Relaxed surfaces of Ti2W3SbAs9 (C2/m)

Miller indices refer to the conventional cell with roughly a = 13.6 Å, b = 3.4 Å, c = 23.6 Å, beta = 99.6°. A slab's termination, or an adsorbate's site, needn't be the most stable one. Unless it was free, the lattice is the bulk crystal's, which may come from another functional.

A (001) slab with H added as an adsorbate (As36HSb4Ti8W12), relaxed in RPBE with the first 30 atoms held:
61
Lattice="6.7934 0 0 -1.6983 6.8822 0 0 0 36.0604" pbc="T T F"
Sb 1.698 2.714 5.971
Sb 5.095 2.714 5.971
As 0 5.466 6.254
As 3.397 5.466 6.254
Ti 0 0.553 7.042
Ti 3.397 0.553 7.042
W 1.698 4.717 8.155
W 5.095 4.717 8.155
As 0 2.752 8.537
As 3.397 2.752 8.537
As 0 6.649 8.958
As 3.397 6.649 8.958
As 1.698 4.967 10.837
As 5.095 4.967 10.837
As 0 2.057 10.996
As 3.397 2.057 10.996
Ti 1.698 0.074 11.668
Ti 5.095 0.074 11.668
W 0 4.123 12.724
W 3.397 4.123 12.724
As 1.698 2.181 13.226
As 5.095 2.181 13.226
As 1.698 6.038 13.581
As 5.095 6.038 13.581
As 0 4.381 15.417
As 3.397 4.381 15.417
As 1.698 1.423 15.652
As 5.095 1.423 15.652
W 1.698 6.371 16.29
W 5.095 6.371 16.29
W 1.697 3.513 17.271
W 5.095 3.512 17.271
As -0.002 1.575 17.912
As 3.393 1.575 17.912
As 0.001 5.497 18.145
As 3.399 5.499 18.143
As 1.698 3.839 19.986
As 5.096 3.84 19.985
As 0.004 0.813 20.341
As 3.396 0.81 20.339
W 0 5.752 20.845
W 3.398 5.752 20.837
Ti 0.003 2.923 21.899
Ti 3.399 2.921 21.896
As 1.699 0.929 22.575
As 5.095 0.929 22.557
As 1.704 4.909 22.73
As 5.092 4.909 22.731
As 0.005 3.217 24.581
As 3.398 3.216 24.587
As 1.7 0.224 25.027
As 5.099 0.233 25.004
W 1.718 5.151 25.437
W 5.081 5.152 25.432
Ti 1.729 2.418 26.5
Ti 5.067 2.412 26.498
As -0.003 4.286 27.246
As 3.402 4.37 27.351
Sb -0.029 0.319 27.553
Sb 3.426 0.31 27.565
H -0.011 5.007 28.615

A (001) slab with H added as an adsorbate (As36HSb4Ti8W12), relaxed in RPBE with the first 30 atoms held:
61
Lattice="6.7934 0 0 -1.6983 6.8822 0 0 0 36.0604" pbc="T T F"
Sb 1.698 2.714 5.971
Sb 5.095 2.714 5.971
As 0 5.466 6.254
As 3.397 5.466 6.254
Ti 0 0.553 7.042
Ti 3.397 0.553 7.042
W 1.698 4.717 8.155
W 5.095 4.717 8.155
As 0 2.752 8.537
As 3.397 2.752 8.537
As 0 6.649 8.958
As 3.397 6.649 8.958
As 1.698 4.967 10.837
As 5.095 4.967 10.837
As 0 2.057 10.996
As 3.397 2.057 10.996
Ti 1.698 0.074 11.668
Ti 5.095 0.074 11.668
W 0 4.123 12.724
W 3.397 4.123 12.724
As 1.698 2.181 13.226
As 5.095 2.181 13.226
As 1.698 6.038 13.581
As 5.095 6.038 13.581
As 0 4.381 15.417
As 3.397 4.381 15.417
As 1.698 1.423 15.652
As 5.095 1.423 15.652
W 1.698 6.371 16.29
W 5.095 6.371 16.29
W 1.697 3.512 17.27
W 5.094 3.512 17.27
As -0.003 1.575 17.906
As 3.394 1.576 17.905
As 0.002 5.5 18.143
As 3.398 5.499 18.144
As 1.698 3.848 19.981
As 5.097 3.847 19.984
As 0.001 0.818 20.327
As 3.399 0.821 20.326
W 0 5.763 20.844
W 3.398 5.761 20.845
Ti 0.001 2.922 21.898
Ti 3.402 2.925 21.893
As 1.7 0.944 22.559
As 5.095 0.938 22.563
As 1.697 4.904 22.72
As 5.099 4.916 22.731
As -0.005 3.219 24.615
As 3.408 3.234 24.596
As 1.735 0.236 24.97
As 5.063 0.227 24.972
W 1.694 5.151 25.399
W 5.106 5.167 25.449
Ti 1.727 2.416 26.515
Ti 5.07 2.405 26.513
As 0.023 4.364 27.316
As 3.38 4.367 27.314
Sb 0.005 0.3 27.515
Sb 3.392 0.255 27.584
H 5.096 6.57 29.131
